Relaxed point defects in Ba4Hf3O10 (I4/mmm)

Each is one defect in a periodic cell, named by the atoms that it adds and removes. Nearby atoms may have rearranged, and its site needn't be the most stable one. Unless it was free, the lattice is the bulk crystal's, which may come from another functional.

O in place of one Hf atom (Ba20Hf14O51, charge +1, atomic moments summing to 0.8 μB), loosely relaxed in r2SCAN:
85
Lattice="8.3505 4.1752 0 4.1752 -8.3505 0 2.0876 2.0876 -15.0816" pbc="T T T"
Hf 10.447 2.016 -15.075
Hf 6.36 2.154 -15.069
O 6.535 4.218 -15.079
Ba 4.033 0.15 -13.112
Ba 8.261 -4.293 -13.009
O 6.284 -2.214 -13.044
O 10.53 -2.109 -13.036
Ba 8.354 0.029 -12.951
O 6.286 2.087 -13.005
O 10.457 2.057 -12.992
Ba 8.476 4.248 -13.042
Ba 12.516 -0.004 -12.938
O 6.247 -6.236 -12.833
O 8.356 -2.093 -10.968
O 6.273 -0.01 -10.963
O 10.432 -4.185 -10.919
O 4.184 -2.105 -10.913
Hf 6.26 -2.084 -10.908
Hf 10.433 -2.11 -10.903
O 10.442 -0.012 -10.932
O 4.182 2.079 -10.877
Hf 6.265 2.086 -10.898
O 8.359 2.085 -10.929
Hf 10.452 2.086 -10.884
O 10.451 4.166 -10.869
Hf 6.262 -6.264 -10.807
O 6.269 -4.18 -10.844
O 12.527 -2.105 -10.847
Ba 8.351 -0.009 -8.956
Ba 8.335 4.144 -8.964
Ba 4.157 -4.166 -8.933
Ba 8.361 -4.152 -8.944
Ba 4.208 -0.021 -8.946
O 6.271 -6.273 -8.769
O 6.285 -2.061 -8.847
O 10.406 -2.099 -8.84
O 6.291 2.066 -8.835
O 10.446 2.051 -8.825
O 8.344 -0.02 -6.254
O 8.357 4.167 -6.311
O 8.309 -4.175 -6.244
O 4.191 -4.131 -6.234
Ba 10.403 -2.066 -6.156
O 4.198 -0.021 -6.241
Ba 6.236 2.052 -6.153
Ba 6.278 -6.229 -6.126
Ba 6.264 -2.094 -6.14
Ba 10.474 2.078 -6.138
Hf 8.335 4.184 -4.292
O 4.172 -6.261 -4.245
Hf 4.167 -4.163 -4.175
Hf 8.343 -4.192 -4.184
O 10.433 -4.182 -4.247
O 2.082 0.002 -4.192
Hf 4.177 0.002 -4.182
Hf 8.357 0.01 -4.198
O 10.439 -0.006 -4.174
O 4.163 2.083 -4.168
O 8.355 2.093 -4.206
O 6.264 -4.177 -4.116
O 4.182 -2.09 -4.113
O 8.349 -2.09 -4.15
O 6.264 0.003 -4.146
O 8.314 4.217 -2.257
Ba 6.184 -6.363 -2.07
O 8.439 -4.198 -2.051
Ba 6.263 -2.056 -2.127
Ba 10.412 -2.074 -2.145
O 4.192 0.004 -2.068
O 8.371 -0.021 -2.087
O 4.191 -4.294 -2.041
Ba 1.944 -1.929 -1.958
Ba 6.371 2.148 -2.042
O 4.007 -6.489 -0.009
O 6.231 -4.352 -0.002
Hf 8.19 -4.201 0
Hf 4.109 -4.049 0
O 10.699 -3.932 -0.01
O 12.08 -3.696 -0.04
O 8.366 -2.186 -0.004
O 4.186 -2.11 0.002
O 6.314 -0.159 -0.001
O 10.465 -0.084 0.001
O 2.275 0.09 -0.021
O 8.34 1.918 -0.011

Ba in place of one O atom (Ba21Hf15O49, charge +2), loosely relaxed in r2SCAN:
85
Lattice="8.3505 4.1752 0 4.1752 -8.3505 0 2.0876 2.0876 -15.0816" pbc="T T T"
O 6.283 -4.178 -15.076
O 8.379 -2.094 -15.073
O 10.461 0.004 -15.08
O 4.175 2.087 -15.076
O 6.275 4.173 -15.078
Hf 10.467 -2.087 -15.049
Ba 8.38 -4.163 -13.051
O 6.304 -2.097 -13.054
Ba 4.194 -0.01 -13.082
Ba 8.383 -0.004 -13.063
Ba 12.557 0.03 -13.092
O 10.463 2.105 -13.056
Ba 8.348 4.15 -13.085
O 6.192 -6.253 -13
O 10.56 -2.101 -12.965
O 6.227 2.088 -13.03
Hf 6.25 -6.263 -11.001
O 8.406 -2.071 -10.984
O 4.212 -2.009 -11.041
Hf 6.35 -2.05 -11.001
O 6.284 0 -11.013
O 10.528 0 -10.969
O 8.366 2.007 -11.042
Hf 6.231 2.054 -10.973
Hf 10.47 2.082 -11.026
O 10.42 4.184 -10.958
O 6.282 -4.172 -10.942
O 10.484 -4.189 -10.926
Hf 10.502 -2.087 -10.871
O 4.147 2.081 -10.887
O 12.571 -2.088 -10.594
Ba 4.243 -3.724 -9.147
Ba 8.385 3.727 -9.141
Ba 8.393 -4.148 -8.986
Ba 4.241 0.011 -8.983
Ba 8.357 -0.031 -8.987
O 6.31 -2.025 -8.909
O 6.294 2.013 -8.892
O 10.464 2.081 -8.926
O 10.276 -2.066 -8.778
Ba 12.52 -2.087 -7.481
O 4.204 -3.985 -6.323
O 8.355 3.986 -6.321
O 8.364 -4.177 -6.168
O 4.262 -0.01 -6.198
O 8.278 0.008 -6.215
Ba 6.216 -2.087 -6.128
Ba 6.307 2.077 -6.133
Ba 10.453 2.098 -6.144
Ba 9.914 -2.067 -6.006
Ba 6.749 -6.276 -5.917
O 4.187 -6.263 -4.51
Hf 4.176 -4.207 -4.231
O 2.111 0.007 -4.174
O 10.429 -0.018 -4.189
Hf 8.359 4.205 -4.236
O 6.274 -4.224 -4.132
Hf 8.363 -4.171 -4.057
O 10.447 -4.106 -4.137
O 4.193 -2.113 -4.129
O 8.266 -2.08 -4.053
Hf 4.225 -0.061 -4.115
O 6.271 -0.004 -4.087
Hf 8.318 0.064 -4.126
O 8.339 2.113 -4.135
O 4.281 2.084 -4.047
O 4.18 -4.268 -2.131
Ba 2.1 -2.086 -2.084
Ba 10.442 -2.07 -2.052
O 4.161 -0.023 -2.06
O 8.378 0.028 -2.074
Ba 6.271 2.106 -2.051
O 8.379 4.264 -2.125
Ba 6.293 -6.274 -2.036
O 8.366 -4.174 -2.029
Ba 6.271 -2.11 -2.047
Hf 0.012 0.01 -0.058
O 2.108 -4.176 -0.016
Hf 4.198 -4.182 -0.043
O 10.46 -4.171 -0.036
O 4.189 -2.1 -0.035
Hf 4.182 -0.01 -0.013
O 6.273 0.006 -0.001
Hf 8.363 0.009 -0.034
O 8.366 2.104 -0.03

Ba in place of one O atom (Ba21Hf15O49, charge +4), loosely relaxed in r2SCAN:
85
Lattice="8.3505 4.1752 0 4.1752 -8.3505 0 2.0876 2.0876 -15.0816" pbc="T T T"
O 8.39 -2.093 -15.051
Hf 10.481 -2.08 -15.059
O 10.464 0.009 -15.06
O 8.352 2.091 -15.068
O 6.275 4.173 -15.071
Ba 8.41 -4.141 -13.086
Ba 4.218 -0.04 -13.125
Ba 8.389 -0.003 -13.073
Ba 12.542 0.07 -13.131
Ba 8.33 4.116 -13.124
O 6.165 -6.251 -13.03
O 6.316 -2.138 -13.04
O 6.175 2.09 -13.022
O 10.464 2.149 -13.047
O 10.628 -2.1 -12.938
Hf 6.256 -6.26 -11.127
Hf 6.368 -2.058 -11.005
O 8.446 -2.079 -10.96
O 4.22 -1.995 -11.038
O 6.287 -0.009 -11.011
Hf 6.229 2.044 -10.987
O 8.357 1.997 -11.045
Hf 10.469 2.099 -11.032
O 10.509 -4.186 -10.908
Hf 10.538 -2.077 -10.876
O 10.567 0.008 -10.948
O 6.299 -4.203 -10.815
O 4.095 2.084 -10.769
O 10.423 4.223 -10.845
O 12.668 -2.075 -10.357
Ba 4.194 -3.645 -9.112
Ba 8.331 3.636 -9.098
Ba 8.467 -4.085 -8.98
Ba 4.329 -0.036 -8.991
Ba 8.371 -0.049 -8.972
O 6.29 -1.998 -8.906
O 6.277 2.005 -8.897
O 10.461 2.094 -8.924
O 10.282 -2.099 -8.759
Ba 12.459 -2.093 -7.553
O 4.225 -4.053 -6.353
O 8.379 4.043 -6.357
O 8.324 -4.198 -6.198
O 4.208 0.044 -6.236
O 8.293 -0.007 -6.219
Ba 6.229 -2.08 -6.114
Ba 6.297 2.072 -6.123
Ba 10.446 2.083 -6.13
Ba 6.709 -6.269 -5.87
Ba 9.945 -2.075 -5.944
O 4.163 -6.263 -4.522
Hf 4.173 -4.211 -4.227
O 10.434 -4.122 -4.167
O 4.186 -2.116 -4.18
O 2.102 0.032 -4.191
O 10.427 -0.017 -4.19
O 8.339 2.12 -4.167
Hf 8.354 4.207 -4.244
O 6.267 -4.251 -4.145
Hf 8.354 -4.174 -4.057
O 8.253 -2.084 -4.079
Hf 4.216 -0.067 -4.13
O 6.258 0.008 -4.125
Hf 8.309 0.072 -4.136
O 4.24 2.082 -4.062
O 8.371 4.266 -2.152
O 4.19 -4.256 -2.135
Ba 2.101 -2.097 -2.092
Ba 10.435 -2.062 -2.054
O 4.162 -0.035 -2.075
O 8.359 0.021 -2.082
Ba 6.26 2.1 -2.061
Ba 6.298 -6.271 -2.028
O 8.36 -4.167 -2.032
Ba 6.272 -2.104 -2.046
Hf 4.209 -4.188 -0.053
O 10.462 -4.168 -0.053
Hf 8.36 4.185 -0.113
O 4.199 -6.268 -0.006
O 2.11 -4.175 -0.015
O 4.192 -2.106 -0.016
O 2.081 -0.003 -0.009
Hf 4.172 -0.018 -0.029
Hf 8.356 0.017 -0.047
O 8.362 2.107 -0.044

Ba in place of one O atom (Ba21Hf15O49, charge -2), loosely relaxed in r2SCAN:
85
Lattice="8.3505 4.1752 0 4.1752 -8.3505 0 2.0876 2.0876 -15.0816" pbc="T T T"
Hf 10.43 -2.083 -15.076
Hf 6.26 2.085 -15.079
O 6.255 -6.262 -13.08
Ba 8.348 -4.16 -13.004
O 10.358 -2.092 -13.034
O 6.242 -2.023 -13.039
Ba 4.175 -0.015 -13.013
Ba 8.34 -0.001 -13.006
Ba 12.496 0.017 -13.009
O 10.429 2.021 -13.044
O 6.328 2.091 -13.037
Ba 8.325 4.158 -13.011
Hf 6.244 -6.264 -11.088
O 6.25 -4.127 -11.111
O 12.462 -2.083 -11.112
O 4.208 2.079 -11.126
O 10.415 4.128 -11.121
O 10.421 -4.178 -10.964
O 4.158 -2.089 -10.968
O 8.325 -2.07 -10.971
O 6.262 0.007 -10.977
O 10.406 -0.009 -10.97
O 8.342 2.072 -10.966
Hf 6.25 -2.097 -10.928
Hf 10.432 -2.087 -10.923
Hf 6.232 2.08 -10.932
Hf 10.417 2.099 -10.935
Ba 8.333 -0.005 -8.974
Ba 4.069 -4.084 -8.867
Ba 8.383 -4.116 -8.854
O 10.344 -2.09 -8.86
O 6.241 -2.016 -8.865
Ba 4.228 -0.056 -8.863
O 10.426 2.024 -8.869
O 6.308 2.079 -8.864
Ba 8.253 4.073 -8.86
Ba 6.212 -6.267 -8.557
O 8.346 0.007 -6.255
O 8.48 -4.097 -6.166
O 4.049 -3.977 -6.176
Ba 6.261 -2.15 -6.174
Ba 10.51 -2.077 -6.182
O 4.27 -0.12 -6.166
Ba 6.197 2.068 -6.171
Ba 10.426 2.159 -6.177
O 8.154 4.029 -6.179
Ba 6.369 -6.244 -5.734
O 4.155 -6.259 -4.16
Hf 4.141 -4.144 -4.158
Hf 8.352 0.003 -4.197
Hf 8.319 4.146 -4.166
O 6.261 -4.126 -4.11
Hf 8.394 -4.128 -4.135
O 8.368 -2.072 -4.118
O 2.081 -0.038 -4.125
Hf 4.215 -0.041 -4.136
O 6.277 -0.025 -4.11
O 10.423 0.007 -4.112
O 4.236 2.088 -4.075
O 8.333 2.074 -4.099
O 10.439 -4.156 -4.019
O 4.173 -2.084 -4.022
O 4.149 -4.202 -2.068
O 8.318 -4.162 -2.056
Ba 2.073 -2.088 -2.062
Ba 6.272 -2.093 -2.054
Ba 10.436 -2.064 -2.058
O 4.172 0.022 -2.058
O 8.352 -0.007 -2.082
Ba 6.254 2.072 -2.059
O 8.365 4.183 -2.072
Ba 6.263 -6.256 -2.003
O 4.168 -6.26 -0.006
O 8.338 -6.26 -0.017
Hf 4.164 -4.169 -0.001
O 6.246 -4.179 -0.03
O 10.426 -4.179 -0.015
Hf 12.516 -4.176 -0.027
O 4.168 -2.082 -0.041
O 8.344 -2.093 -0.027
O 2.085 0.006 -0.006
O 6.261 0.002 -0.036
Hf 8.341 -0.004 -0.014
O 10.428 0.002 -0.02
O 8.345 2.085 -0.014

Ba in place of one O atom (Ba21Hf15O49, charge +3, atomic moments summing to 0.3 μB), loosely relaxed in r2SCAN:
85
Lattice="8.3505 4.1752 0 4.1752 -8.3505 0 2.0876 2.0876 -15.0816" pbc="T T T"
O 6.285 -4.18 -15.076
O 8.385 -2.093 -15.064
Hf 10.475 -2.083 -15.053
O 10.463 0.007 -15.069
O 8.356 2.092 -15.076
O 6.275 4.173 -15.074
Ba 8.393 -4.151 -13.066
Ba 4.204 -0.023 -13.104
Ba 8.386 -0.005 -13.066
Ba 12.548 0.049 -13.108
O 10.462 2.128 -13.052
Ba 8.339 4.135 -13.103
O 6.177 -6.253 -13.004
O 6.309 -2.113 -13.047
O 10.587 -2.101 -12.953
O 6.207 2.087 -13.029
Hf 6.249 -6.26 -11.063
Hf 6.356 -2.052 -11
O 8.42 -2.077 -10.965
O 4.211 -2.001 -11.04
O 6.281 -0.003 -11.009
O 10.54 0.005 -10.956
Hf 6.225 2.048 -10.982
O 8.359 2.002 -11.044
Hf 10.464 2.091 -11.029
O 6.283 -4.183 -10.883
O 10.49 -4.19 -10.922
Hf 10.52 -2.084 -10.871
O 10.414 4.202 -10.903
O 4.124 2.083 -10.848
O 12.604 -2.083 -10.49
Ba 4.21 -3.684 -9.131
Ba 8.344 3.675 -9.123
Ba 8.422 -4.125 -8.985
Ba 4.269 -0.004 -8.989
Ba 8.361 -0.042 -8.982
O 6.288 -2.012 -8.905
O 6.282 2.011 -8.896
O 10.461 2.09 -8.924
O 10.287 -2.092 -8.767
Ba 12.506 -2.083 -7.514
O 4.21 -4.011 -6.339
O 8.366 4.014 -6.342
O 8.352 -4.183 -6.181
O 4.24 0.012 -6.213
O 8.289 -0.002 -6.217
Ba 6.224 -2.078 -6.119
Ba 6.31 2.073 -6.127
Ba 10.451 2.088 -6.134
Ba 9.938 -2.073 -5.977
Ba 6.741 -6.272 -5.897
O 4.182 -6.263 -4.535
Hf 4.178 -4.21 -4.231
O 2.11 0.021 -4.181
O 10.431 -0.02 -4.188
Hf 8.36 4.207 -4.242
O 6.274 -4.239 -4.139
Hf 8.363 -4.17 -4.058
O 10.446 -4.111 -4.15
O 4.194 -2.117 -4.149
O 8.264 -2.081 -4.067
Hf 4.225 -0.067 -4.121
O 6.268 0.001 -4.102
Hf 8.317 0.067 -4.132
O 4.27 2.083 -4.054
O 8.344 2.118 -4.149
O 4.186 -4.27 -2.134
Ba 2.103 -2.093 -2.088
Ba 10.437 -2.067 -2.051
O 4.161 -0.028 -2.066
O 8.371 0.025 -2.078
Ba 6.268 2.103 -2.055
O 8.377 4.27 -2.136
Ba 6.299 -6.272 -2.029
O 8.365 -4.171 -2.031
Ba 6.274 -2.108 -2.047
Hf 8.361 4.186 -0.083
O 2.11 -4.177 -0.014
Hf 4.204 -4.186 -0.047
O 10.462 -4.17 -0.04
O 4.19 -2.104 -0.029
O 2.083 -0.002 0.002
Hf 4.177 -0.014 -0.02
Hf 8.359 0.014 -0.04
O 8.365 2.107 -0.036

Ba in place of one O atom (Ba21Hf15O49, charge +1, atomic moments summing to 0.5 μB), loosely relaxed in r2SCAN:
85
Lattice="8.3505 4.1752 0 4.1752 -8.3505 0 2.0876 2.0876 -15.0816" pbc="T T T"
O 6.281 -4.177 -15.066
O 8.378 -2.093 -15.068
Hf 10.465 -2.087 -15.051
O 10.46 0.002 -15.077
O 4.174 2.088 -15.07
O 8.357 2.095 -15.077
O 6.272 4.174 -15.079
O 6.292 -2.086 -13.058
Ba 4.189 -0.009 -13.074
Ba 8.381 -0.006 -13.055
Ba 12.552 0.028 -13.083
O 10.462 2.099 -13.057
Ba 8.348 4.152 -13.077
O 6.184 -6.255 -12.996
Ba 8.375 -4.162 -13.041
O 10.565 -2.107 -12.971
O 6.226 2.094 -13.029
Hf 6.25 -6.262 -10.977
O 6.277 -4.166 -10.966
O 8.397 -2.07 -11.006
O 4.206 -2.003 -11.042
Hf 6.341 -2.049 -10.995
O 6.281 0.005 -11.029
O 10.517 -0.003 -10.987
O 8.361 2.005 -11.043
Hf 6.229 2.056 -10.96
Hf 10.464 2.081 -11.017
O 10.413 4.18 -10.982
O 10.474 -4.188 -10.93
Hf 10.498 -2.087 -10.856
O 4.146 2.079 -10.898
O 12.571 -2.088 -10.58
Ba 4.239 -3.712 -9.126
Ba 8.379 3.715 -9.116
Ba 8.377 -4.145 -8.973
Ba 4.219 0.004 -8.969
Ba 8.355 -0.035 -8.982
O 6.323 -2.005 -8.914
O 6.269 1.995 -8.885
O 10.451 2.067 -8.929
O 10.238 -2.047 -8.801
Ba 12.615 -2.094 -7.527
O 4.118 -3.923 -6.282
O 8.281 3.929 -6.274
O 8.421 -4.163 -6.173
O 4.296 -0.048 -6.199
O 8.297 0.019 -6.216
Ba 10.449 2.134 -6.163
Ba 6.225 -2.128 -6.148
Ba 6.316 2.07 -6.133
Ba 6.808 -6.279 -5.983
Ba 9.977 -2.054 -6.024
O 4.205 -6.261 -4.521
Hf 4.172 -4.202 -4.247
O 6.275 -4.212 -4.152
O 2.113 0.003 -4.178
O 10.426 -0.024 -4.153
Hf 8.36 4.206 -4.245
Hf 8.369 -4.168 -4.075
O 10.45 -4.099 -4.102
O 4.198 -2.106 -4.09
O 8.28 -2.081 -4.068
Hf 4.229 -0.061 -4.125
O 6.276 -0.01 -4.078
Hf 8.323 0.056 -4.134
O 8.338 2.105 -4.097
O 4.295 2.085 -4.05
Ba 6.291 -6.272 -2.053
O 4.188 -4.277 -2.124
Ba 2.1 -2.086 -2.093
Ba 6.272 -2.111 -2.061
Ba 10.442 -2.072 -2.057
O 4.158 -0.008 -2.059
O 8.369 0.01 -2.07
Ba 6.275 2.107 -2.057
O 8.389 4.271 -2.113
O 8.353 -4.173 -2.033
Hf 0.012 0.011 -0.051
O 2.106 -4.177 -0.018
Hf 4.197 -4.182 -0.044
O 10.459 -4.172 -0.038
O 4.19 -2.098 -0.04
Hf 4.18 -0.008 -0.013
Hf 8.361 0.007 -0.033
O 8.364 2.102 -0.029

Ba in place of one O atom (Ba21Hf15O49, charge -1, atomic moments summing to 0.6 μB), loosely relaxed in r2SCAN:
85
Lattice="8.3505 4.1752 0 4.1752 -8.3505 0 2.0876 2.0876 -15.0816" pbc="T T T"
Hf 10.442 -2.081 -15.074
Hf 6.251 2.082 -15.079
O 6.255 -6.263 -13.104
O 10.433 2.006 -13.054
Ba 8.362 -4.143 -13.026
O 10.435 -2.093 -13.011
O 6.24 -2.008 -13.048
Ba 4.181 -0.024 -13.038
Ba 8.342 -0.002 -13.01
Ba 12.493 0.03 -13.031
O 6.259 2.094 -13.02
Ba 8.314 4.143 -13.029
Hf 6.249 -6.262 -11.17
O 10.418 4.129 -11.167
O 6.262 -4.127 -11.149
O 10.419 -4.176 -10.957
O 4.159 -2.086 -10.981
O 8.339 -2.069 -10.981
O 6.245 0.01 -10.973
O 10.426 -0.008 -10.962
O 4.155 2.087 -10.985
O 8.331 2.072 -10.98
Hf 10.413 2.104 -10.959
Hf 6.253 -2.096 -10.95
Hf 10.438 -2.08 -10.906
O 12.523 -2.089 -10.948
Hf 6.229 2.077 -10.919
Ba 8.335 -0.002 -8.98
Ba 8.396 -4.068 -8.862
Ba 4.045 -4.032 -8.88
O 6.233 -2.019 -8.879
Ba 4.224 -0.087 -8.879
O 10.431 2.048 -8.885
O 6.326 2.076 -8.857
Ba 8.235 4.033 -8.873
O 10.319 -2.095 -8.85
Ba 6.186 -6.269 -8.554
O 8.347 0.001 -6.258
O 8.475 -4.107 -6.165
O 4.045 -3.989 -6.182
Ba 6.274 -2.163 -6.155
Ba 10.508 -2.067 -6.157
O 4.261 -0.111 -6.165
Ba 6.191 2.062 -6.15
Ba 10.414 2.16 -6.157
O 8.178 4.056 -6.192
Ba 6.35 -6.268 -5.698
Hf 4.143 -4.148 -4.158
Hf 8.35 0.002 -4.202
Hf 8.317 4.143 -4.171
O 4.167 -6.26 -4.149
O 6.263 -4.128 -4.109
Hf 8.391 -4.128 -4.13
O 8.368 -2.074 -4.117
O 2.082 -0.05 -4.111
Hf 4.215 -0.045 -4.129
O 6.274 -0.026 -4.11
O 10.424 0.007 -4.104
O 4.222 2.087 -4.076
O 8.33 2.075 -4.111
O 10.439 -4.16 -4.038
O 4.177 -2.087 -4.036
O 4.16 -4.191 -2.067
Ba 2.076 -2.093 -2.071
Ba 6.274 -2.095 -2.056
Ba 10.435 -2.061 -2.069
O 8.343 -0.009 -2.083
Ba 6.248 2.068 -2.065
O 8.357 4.178 -2.084
Ba 6.27 -6.252 -2.009
O 8.327 -4.168 -2.048
O 4.18 0.022 -2.05
Hf 8.34 4.174 -0.064
O 4.171 -6.259 -0.015
O 8.338 -6.26 -0.006
Hf 4.17 -4.17 -0.01
O 6.258 -4.18 -0.001
O 10.434 -4.178 -0.021
O 4.17 -2.081 -0.037
O 8.345 -2.094 -0.028
O 2.078 0.005 -0.021
O 6.253 0.004 -0.003
Hf 8.337 -0.002 -0.025
O 10.43 -0.001 -0.012
O 8.344 2.083 -0.019

Ba in place of one Hf atom (Ba21Hf14O50, charge -2), relaxed in r2SCAN:
85
Lattice="8.3505 4.1752 0 4.1752 -8.3505 0 2.0876 2.0876 -15.0816" pbc="T T T"
Hf 10.411 -2.11 -15.076
O 6.32 -6.283 -13.158
O 10.242 -2.108 -13.051
O 6.262 -1.935 -13.054
Ba 8.289 -4.252 -12.968
Ba 12.578 -0.071 -12.979
Ba 8.355 -0.008 -13.028
Ba 4.102 0.055 -12.965
O 10.463 1.953 -13.043
O 6.342 2.097 -13.043
Ba 8.418 4.207 -12.984
O 6.288 -3.962 -11.157
O 12.292 -2.121 -11.213
O 10.393 3.933 -11.067
O 4.389 1.976 -10.966
O 10.424 -4.199 -10.906
O 4.18 -2.078 -10.901
O 8.311 -2.061 -10.853
Hf 10.381 -2.115 -10.902
Hf 6.258 -2.035 -10.932
O 10.398 -0.062 -10.897
O 6.339 0.034 -10.922
O 8.397 2.016 -10.906
Hf 10.46 2.005 -10.9
Hf 6.327 2.087 -10.928
Ba 6.213 -6.273 -10.471
Ba 4.296 -0.078 -8.968
Ba 8.354 -0.009 -8.953
Ba 4.14 -4.096 -8.866
Ba 8.371 -4.107 -8.891
Ba 8.245 4.039 -8.949
O 10.495 -2.122 -8.807
O 6.201 -1.956 -8.816
O 6.378 2.111 -8.791
O 10.446 2.09 -8.793
O 6.261 -5.396 -8.17
O 4.181 -0.033 -6.269
O 8.366 -0.042 -6.256
O 8.334 4.147 -6.269
O 4.029 -4.075 -6.213
O 8.502 -4.094 -6.217
Ba 6.266 -2.158 -6.152
Ba 10.455 -2.092 -6.129
Ba 6.254 2.076 -6.124
Ba 10.432 2.078 -6.123
Ba 6.264 -6.282 -5.978
O 4.159 -6.27 -4.178
Hf 4.152 -4.172 -4.172
O 6.263 -4.182 -4.199
Hf 8.374 -4.176 -4.173
Hf 4.188 -0.025 -4.184
O 6.264 -0.026 -4.199
Hf 8.346 -0.019 -4.185
O 4.198 2.077 -4.185
O 8.325 2.07 -4.191
Hf 8.344 4.152 -4.181
O 10.451 -4.189 -4.127
O 4.194 -2.091 -4.136
O 8.351 -2.097 -4.14
O 2.092 -0.067 -4.144
O 10.422 0 -4.127
O 4.157 -4.177 -2.105
O 8.34 -4.203 -2.102
Ba 2.081 -2.094 -2.052
Ba 6.267 -2.099 -2.063
O 4.21 0.028 -2.113
O 8.336 -0.011 -2.104
Ba 6.265 2.074 -2.051
O 8.355 4.166 -2.131
Ba 6.26 -6.268 -2.042
Ba 10.434 -2.099 -2.048
O 6.238 -4.183 -0.096
O 4.173 -2.074 -0.091
O 8.346 -2.115 -0.076
O 2.109 0.002 -0.078
O 10.435 -0.009 -0.056
O 4.176 2.078 -0.052
O 8.351 2.058 -0.051
O 4.166 -6.25 -0.043
Hf 4.162 -4.161 -0.007
O 10.417 -4.188 -0.025
Hf 4.189 0 -0.013
O 6.275 -0.021 -0.049
Hf 8.359 -0.03 -0.003
Hf 8.35 4.167 -0.013

Ba in place of one Hf atom (Ba21Hf14O50, charge -1, atomic moments summing to 0.9 μB), loosely relaxed in r2SCAN:
85
Lattice="8.3505 4.1752 0 4.1752 -8.3505 0 2.0876 2.0876 -15.0816" pbc="T T T"
O 10.442 4.147 -15.067
O 6.298 -6.112 -13.15
Ba 4.263 0.025 -13.084
Ba 8.265 4.21 -13.076
O 6.228 -2.07 -13.027
O 10.354 -2.065 -13.024
Ba 12.595 -0.087 -12.956
Ba 8.358 -0.03 -13.017
O 10.471 1.794 -13.044
O 6.325 2.099 -13.029
Ba 8.278 -4.25 -12.929
O 10.449 3.839 -11.716
O 12.289 -1.864 -10.965
O 10.516 -4.154 -10.92
O 6.276 -4.042 -10.855
O 4.173 -2.086 -10.868
Hf 6.246 -2.081 -10.913
O 8.295 -2.059 -10.929
Hf 10.364 -2.101 -10.868
O 6.299 0.034 -10.938
Hf 10.454 2.009 -10.888
Hf 6.35 2.096 -10.909
O 8.409 2.112 -10.88
O 4.411 2.209 -10.857
O 10.306 0 -10.764
Ba 2.067 1.748 -10.63
Ba 4.207 -4.177 -8.953
Ba 8.305 -4.173 -8.952
Ba 4.356 -0.035 -8.885
Ba 8.312 -0.036 -8.931
O 10.47 2.506 -8.888
Ba 8.196 4.115 -8.855
O 10.347 -2.16 -8.781
O 6.247 -1.931 -8.789
O 6.406 2.099 -8.775
O 6.194 -5.871 -8.33
O 4.22 -0.025 -6.252
O 8.379 -0.004 -6.251
O 8.391 -4.163 -6.225
O 4.109 -4.106 -6.241
Ba 10.447 2.102 -6.156
O 8.295 4.137 -6.247
Ba 6.275 -2.126 -6.116
Ba 10.42 -2.085 -6.125
Ba 6.256 2.085 -6.098
Ba 6.274 -6.269 -5.96
O 4.162 -6.265 -4.171
Hf 4.157 -4.17 -4.186
O 6.258 -4.168 -4.168
Hf 8.361 -4.176 -4.169
O 4.173 -2.087 -4.158
O 8.355 -2.092 -4.16
O 2.091 -0.042 -4.179
Hf 4.19 -0.017 -4.179
O 6.271 -0.019 -4.177
Hf 8.357 -0.004 -4.185
O 4.194 2.076 -4.151
O 8.345 2.078 -4.175
Hf 8.341 4.162 -4.175
O 10.438 -4.182 -4.135
O 10.433 0.004 -4.144
O 8.329 -4.197 -2.091
O 4.168 -4.15 -2.103
Ba 2.09 -2.1 -2.065
Ba 6.267 -2.1 -2.061
Ba 10.436 -2.102 -2.057
O 4.204 -0.001 -2.101
O 8.347 -0.002 -2.096
Ba 6.266 2.079 -2.058
O 8.356 4.151 -2.12
Ba 6.261 -6.269 -2.047
O 4.168 -6.254 -0.114
O 8.345 -2.109 -0.093
O 2.109 -0.025 -0.065
O 2.09 -4.154 -0.045
Hf 4.176 -4.194 -0.022
O 6.247 -4.181 -0.042
Hf 8.327 -4.182 0.001
O 10.421 -4.203 -0.04
O 4.202 -2.087 -0.037
Hf 4.187 -0.003 -0.021
O 6.274 0.013 -0.023
Hf 8.361 -0.026 -0.014
O 4.158 2.08 -0.04
Hf 8.354 4.156 -0.013
